Relaxed point defects in InCdNaBr2I2 (Pnma)

Each is one defect in a periodic cell, named by the atoms that it adds and removes. Nearby atoms may have rearranged, and its site needn't be the most stable one. Unless it was free, the lattice is the bulk crystal's, which may come from another functional.

In in place of one Na atom (Br24Cd12I24In13Na11, charge +1, atomic moments summing to 0.7 μB), relaxed in r2SCAN:
84
Lattice="0 -12.8089 0 -13.2577 0 0 0 0 -16.5703" pbc="T T T"
I -4.888 -11.747 -16.233
I -4.876 -7.476 -16.207
I -4.876 -3.219 -16.204
Br -0.953 -7.47 -15.167
Br -0.951 -3.206 -15.169
Br -0.974 -11.743 -15.135
Na -12.123 -9.611 -15.007
Na -12.109 -5.338 -14.998
Na -12.124 -1.066 -15.008
Cd -7.753 -11.744 -14.909
Cd -7.723 -7.476 -14.903
Cd -7.722 -3.203 -14.904
Br -10.3 -11.744 -13.89
Br -10.274 -7.5 -13.879
Br -10.271 -3.178 -13.881
In -2.854 -9.592 -13.728
In -2.844 -5.339 -13.696
In -2.851 -1.088 -13.728
I -6.775 -9.632 -13.075
I -6.759 -5.333 -13.104
I -6.777 -1.05 -13.079
I -0.17 -9.608 -11.767
I -0.137 -5.336 -11.764
I -0.169 -1.066 -11.764
In -9.569 -9.52 -11.239
In -9.573 -1.156 -11.245
In -9.426 -5.338 -11.102
Br -3.689 -11.744 -10.94
Br -3.655 -7.46 -10.944
Br -3.655 -3.213 -10.941
Cd -1.149 -11.741 -9.948
Na -5.453 -9.584 -9.86
Cd -1.115 -7.462 -9.941
Cd -1.115 -3.209 -9.939
Na -5.458 -1.094 -9.861
Na -5.439 -5.338 -9.804
Br -7.563 -7.469 -9.709
Br -7.564 -3.21 -9.711
Br -7.61 -11.742 -9.534
I -11.549 -11.741 -8.734
I -11.504 -7.465 -8.679
I -11.502 -3.205 -8.676
I -1.783 -9.608 -7.913
I -1.723 -5.335 -7.887
I -1.781 -1.066 -7.913
Br -5.647 -9.618 -6.875
Br -5.644 -5.338 -6.858
Br -5.65 -1.064 -6.875
Na -7.798 -7.427 -6.801
Na -7.803 -3.252 -6.804
In -7.634 -11.742 -6.711
Cd -12.184 -9.615 -6.712
Cd -12.179 -1.056 -6.712
Cd -12.123 -5.336 -6.644
Br -9.541 -9.641 -5.796
Br -9.542 -1.035 -5.788
Br -9.589 -5.339 -5.643
In -3.741 -7.42 -5.376
In -3.742 -3.26 -5.38
In -3.577 -11.747 -5.229
I -13.059 -11.742 -4.839
I -13.059 -7.493 -4.833
I -13.054 -3.177 -4.836
I -6.508 -11.751 -3.492
I -6.504 -7.48 -3.489
I -6.5 -3.205 -3.489
In -10.436 -7.46 -2.784
In -10.433 -3.217 -2.787
In -10.466 -11.741 -2.733
Br -2.987 -9.632 -2.68
Br -2.994 -5.342 -2.704
Br -2.982 -1.049 -2.68
Cd -5.55 -5.345 -1.656
Cd -5.55 -9.595 -1.647
Cd -5.545 -1.094 -1.643
Na -1.198 -11.742 -1.467
Na -1.19 -7.476 -1.517
Na -1.187 -3.203 -1.519
Br -12.323 -9.619 -1.389
Br -12.304 -5.338 -1.415
Br -12.321 -1.055 -1.391
I -8.399 -9.61 -0.364
I -8.403 -5.337 -0.367
I -8.398 -1.076 -0.361

In in place of one Cd atom (Br24Cd11I24In13Na12, charge +1), relaxed in r2SCAN:
84
Lattice="0 -12.8089 0 -13.2577 0 0 0 0 -16.5703" pbc="T T T"
I -4.916 -11.74 -16.16
I -4.917 -7.493 -16.196
I -4.915 -3.189 -16.195
Br -0.929 -11.743 -15.159
Br -0.953 -7.461 -15.156
Br -0.951 -3.212 -15.159
Na -12.105 -9.568 -15.064
Na -12.074 -5.338 -15.057
Na -12.103 -1.107 -15.092
In -7.714 -11.748 -14.954
Cd -7.753 -7.427 -14.926
Cd -7.75 -3.259 -14.927
Br -10.199 -11.747 -13.97
Br -10.272 -7.479 -13.906
Br -10.27 -3.199 -13.907
In -2.789 -9.595 -13.698
In -2.82 -5.335 -13.711
In -2.786 -1.076 -13.698
I -6.791 -9.665 -13.128
I -6.747 -5.343 -13.088
I -6.791 -1.025 -13.13
I -0.108 -9.607 -11.756
I -0.128 -5.337 -11.753
I -0.107 -1.066 -11.758
In -9.475 -5.341 -11.138
In -9.483 -9.594 -10.992
Br -3.657 -7.485 -10.956
Br -3.656 -3.191 -10.957
In -9.486 -1.09 -11.004
Br -3.65 -11.743 -10.949
Cd -1.111 -11.742 -9.942
Cd -1.116 -7.471 -9.941
Cd -1.115 -3.203 -9.942
Na -5.419 -5.338 -9.803
Br -7.561 -11.745 -9.69
Na -5.395 -9.623 -9.747
Br -7.553 -7.504 -9.726
Br -7.553 -3.177 -9.729
Na -5.393 -1.058 -9.747
I -11.5 -11.741 -8.661
I -11.493 -7.468 -8.665
I -11.491 -3.203 -8.665
I -1.756 -9.604 -7.916
I -1.754 -5.338 -7.914
I -1.756 -1.072 -7.917
Br -5.696 -5.335 -6.874
Na -7.818 -11.741 -6.76
Br -5.69 -9.61 -6.84
Na -7.819 -7.472 -6.769
Na -7.819 -3.201 -6.771
Br -5.691 -1.064 -6.84
Cd -12.146 -9.602 -6.634
Cd -12.143 -5.336 -6.631
Cd -12.146 -1.071 -6.633
Br -9.605 -9.608 -5.631
Br -9.606 -5.336 -5.613
Br -9.604 -1.065 -5.628
In -3.79 -11.74 -5.462
In -3.807 -7.46 -5.451
In -3.808 -3.21 -5.452
I -13.141 -11.741 -4.832
I -13.131 -7.471 -4.821
I -13.13 -3.203 -4.821
I -6.524 -7.471 -3.463
I -6.526 -3.201 -3.46
I -6.487 -11.742 -3.433
In -10.452 -11.739 -2.914
In -10.461 -7.471 -2.877
In -10.458 -3.205 -2.883
Br -2.937 -9.62 -2.64
Br -2.988 -5.339 -2.641
Br -2.937 -1.055 -2.638
Cd -5.466 -9.576 -1.712
Cd -5.523 -5.339 -1.664
Cd -5.464 -1.098 -1.707
Na -1.131 -11.742 -1.532
Na -1.177 -7.466 -1.519
Na -1.176 -3.21 -1.522
Br -12.308 -9.598 -1.423
Br -12.311 -5.338 -1.431
Br -12.308 -1.074 -1.437
I -8.41 -5.34 -0.393
I -8.412 -9.658 -0.343
I -8.408 -1.02 -0.347

In in place of one Cd atom (Br24Cd11I24In13Na12, charge -1), relaxed in r2SCAN:
84
Lattice="0 -12.8089 0 -13.2577 0 0 0 0 -16.5703" pbc="T T T"
I -4.724 -11.747 -16.356
I -4.813 -7.474 -16.246
I -4.814 -3.212 -16.248
Br -0.966 -11.742 -15.148
Br -0.95 -7.473 -15.139
Br -0.948 -3.201 -15.139
Na -12.113 -9.632 -14.992
Na -12.07 -5.337 -15.012
Na -12.11 -1.045 -14.995
In -7.86 -11.744 -14.86
Cd -7.716 -7.515 -14.923
Cd -7.718 -3.163 -14.926
Br -10.282 -7.507 -13.952
Br -10.281 -3.168 -13.951
In -2.887 -9.612 -13.718
In -2.839 -5.335 -13.723
In -2.884 -1.058 -13.721
Br -10.599 -11.744 -13.529
I -6.779 -5.336 -13.128
I -6.65 -9.42 -12.964
I -6.648 -1.266 -12.964
I -0.131 -5.336 -11.753
I -0.169 -9.586 -11.722
I -0.17 -1.092 -11.723
In -9.443 -9.596 -11.218
In -9.449 -1.076 -11.222
In -9.4 -5.338 -11.074
Br -3.667 -11.744 -10.933
Br -3.645 -7.45 -10.919
Br -3.643 -3.224 -10.922
Cd -1.125 -11.742 -9.932
Cd -1.111 -7.468 -9.93
Cd -1.11 -3.209 -9.93
Na -5.496 -9.573 -9.837
Na -5.45 -5.337 -9.799
Na -5.498 -1.106 -9.84
Br -7.591 -11.742 -9.719
Br -7.585 -7.402 -9.616
Br -7.586 -3.276 -9.616
I -11.508 -11.739 -8.664
I -11.523 -7.474 -8.657
I -11.52 -3.2 -8.662
I -1.749 -9.611 -7.9
I -1.738 -5.339 -7.914
I -1.751 -1.061 -7.902
Br -5.677 -9.607 -6.895
Br -5.633 -5.338 -6.879
Br -5.678 -1.067 -6.898
Na -7.809 -11.741 -6.775
Na -7.778 -7.457 -6.716
Na -7.779 -3.217 -6.715
Cd -12.139 -9.607 -6.625
Cd -12.143 -5.337 -6.631
Cd -12.141 -1.065 -6.625
Br -9.593 -5.338 -5.659
Br -9.6 -9.603 -5.62
Br -9.601 -1.071 -5.618
In -3.753 -7.464 -5.455
In -3.756 -3.205 -5.457
In -3.809 -11.74 -5.448
I -13.112 -11.737 -4.806
I -13.125 -7.471 -4.824
I -13.129 -3.206 -4.824
I -6.504 -11.745 -3.531
I -6.433 -7.459 -3.538
I -6.428 -3.227 -3.544
In -10.431 -11.742 -2.779
In -10.379 -7.442 -2.823
In -10.384 -3.235 -2.83
Br -2.977 -1.103 -2.751
Br -2.978 -9.573 -2.747
Br -2.942 -5.34 -2.691
Cd -5.531 -9.619 -1.684
Cd -5.501 -5.342 -1.669
Cd -5.531 -1.068 -1.689
Na -1.269 -11.74 -1.506
Na -1.183 -7.474 -1.514
Na -1.185 -3.201 -1.516
Br -12.321 -9.611 -1.391
Br -12.326 -5.338 -1.366
Br -12.322 -1.062 -1.393
I -8.39 -9.408 -0.574
I -8.388 -1.264 -0.568
I -8.352 -5.341 -0.379
